Relaxed structures from a DFT study of As on Si's site next to a vacancy of Si in SiC (P63mc); 4H polytype, on the quasi-cubic site of Si and the quasi-cubic site of Si

They can include metastable forms, forms that only their symmetry keeps from distorting, and reference structures, such as a clean host or a free molecule. Many lattices were held, and may come from another functional. Learned potentials proposed many of the starting structures, and made any amorphous part.

A supercell with the defect (1 As, 80 C and 78 Si atoms, charge -2, net moment 1 μB), relaxed in HSE06:
159
Lattice="-6.1558 10.6622 0 7.6948 -2.6655 -10.0772 -12.3116 -5.3311 0" pbc="T T T"
Si -1.541 -2.66 -10.075
Si 4.62 -2.639 -10.074
Si -6.166 0.018 -10.071
Si -3.073 0.029 -10.065
Si 0.014 5.315 -10.076
C -6.154 -5.328 -8.192
C -3.075 -5.33 -8.19
C -7.694 -2.666 -8.188
C -4.613 -2.66 -8.187
C -1.535 -2.662 -8.184
C 1.538 -2.669 -8.191
C 4.615 -2.663 -8.186
C -9.235 0 -8.19
C -6.16 0.002 -8.185
C -3.071 0.005 -8.18
C 0.002 0 -8.188
C 3.078 -0.001 -8.189
C -10.778 2.663 -8.187
C -7.696 2.664 -8.192
C -1.533 2.664 -8.183
C 1.546 2.663 -8.184
C -6.153 5.327 -8.191
C -3.078 5.323 -8.155
C 0 5.329 -8.184
C -4.613 2.654 -8.022
Si -4.613 -6.219 -7.563
Si -3.076 -3.554 -7.561
Si -0.004 -3.571 -7.563
Si -6.152 -3.55 -7.561
Si -7.689 -0.882 -7.561
Si -4.617 -0.873 -7.564
Si -1.544 -0.884 -7.556
Si 1.535 -0.89 -7.56
Si 4.619 -0.885 -7.557
Si -9.222 1.783 -7.566
Si -6.119 1.802 -7.574
Si -3.116 1.802 -7.565
Si -0.004 1.78 -7.558
Si 3.08 1.776 -7.555
Si -7.686 4.431 -7.567
Si -4.638 4.375 -7.562
Si 1.543 4.441 -7.556
Si -3.081 7.112 -7.554
Si 0.001 7.106 -7.557
Si -1.53 4.422 -7.547
C -7.695 -6.219 -5.67
C -9.233 -3.558 -5.663
C -6.155 -3.553 -5.669
C -3.08 -3.555 -5.664
C -10.775 -0.891 -5.659
C -7.701 -0.891 -5.667
C -4.618 -0.882 -5.664
C -1.537 -0.893 -5.658
C 1.536 -0.893 -5.668
C -12.315 1.776 -5.663
C -9.239 1.774 -5.668
C 0.007 1.775 -5.659
C -10.774 4.443 -5.671
C -7.691 4.439 -5.666
C -1.541 4.441 -5.653
C -6.16 7.107 -5.662
C -3.08 7.108 -5.666
C -6.182 1.762 -5.646
C -3.05 1.762 -5.64
C -4.618 4.469 -5.643
Si -4.617 2.662 -5.086
Si -6.154 -5.328 -5.031
Si -10.768 -2.669 -5.033
Si -7.693 -2.664 -5.04
Si -4.619 -2.659 -5.044
Si -1.54 -2.669 -5.039
Si -12.313 0.001 -5.034
Si -9.232 0.002 -5.038
Si -6.163 0.006 -5.04
Si -3.073 0.005 -5.035
Si 0.001 -0.001 -5.037
Si 3.077 -0.005 -5.037
Si -10.769 2.667 -5.045
Si -7.694 2.659 -5.037
Si -1.537 2.657 -5.03
Si -9.228 5.325 -5.043
Si -6.152 5.331 -5.034
Si -3.086 5.332 -5.032
Si -4.622 7.994 -5.04
Si -1.542 7.999 -5.042
C -9.239 -5.342 -3.168
C -7.692 -2.664 -3.169
C -4.622 -2.662 -3.161
C -13.857 2.665 -3.165
C -10.769 2.668 -3.165
C -4.615 2.664 -3.162
C -12.315 5.337 -3.157
C -9.231 5.321 -3.166
C -10.767 -2.668 -3.144
C -12.308 0.004 -3.145
C -9.234 0 -3.149
C -6.157 -0.003 -3.145
C -3.077 -0.005 -3.143
C 0 -0.001 -3.147
C -7.697 2.666 -3.144
C -1.531 2.669 -3.139
C -6.16 5.331 -3.142
C -3.073 5.333 -3.143
C -7.699 7.991 -3.146
C -4.621 7.992 -3.15
Si -10.76 -4.449 -2.505
Si -7.705 -4.443 -2.476
Si -12.303 -1.773 -2.512
Si -9.221 -1.782 -2.509
Si -6.162 -1.785 -2.545
Si -3.083 -1.782 -2.528
Si -13.847 0.898 -2.512
Si -10.769 0.901 -2.515
Si -7.695 0.89 -2.521
Si -4.618 0.892 -2.527
Si -1.538 0.89 -2.519
Si -15.387 3.559 -2.521
Si -12.313 3.568 -2.528
Si -9.236 3.559 -2.521
Si -6.152 3.551 -2.525
Si -3.079 3.553 -2.524
Si -10.769 6.215 -2.502
Si -7.704 6.21 -2.505
Si -4.617 6.217 -2.518
Si -6.158 8.883 -2.52
C -12.315 3.358 -0.702
C -14.001 6.288 -0.698
C -10.607 6.26 -0.712
C -10.807 -4.451 -0.615
C -12.306 -1.767 -0.619
C -6.179 -1.773 -0.637
C -9.235 -1.749 -0.617
C -13.857 0.883 -0.618
C -10.763 0.899 -0.619
C -7.691 0.89 -0.623
C -4.621 0.89 -0.624
C -1.545 0.899 -0.622
C -15.4 3.555 -0.629
C -9.222 3.559 -0.625
C -6.148 3.553 -0.623
C -3.078 3.551 -0.624
C -7.656 6.208 -0.61
C -4.604 6.219 -0.621
C -9.206 8.925 -0.62
C -6.16 8.886 -0.623
Si -13.845 -2.657 -0.005
Si -10.764 -2.671 -0.007
Si -7.715 -2.734 -0.014
Si -15.385 -0.002 -0.002
Si -12.307 0.014 -0.002
Si -6.161 0.005 -0.002
Si -0.01 0.003 -0.001
Si -16.924 2.669 -0.005
Si -7.695 2.67 -0.005
Si -4.617 2.665 -0.003
Si -9.24 5.341 -0.006
Si -6.138 5.33 0
Si -15.358 5.353 -0.019
As -10.779 7.927 -0.016
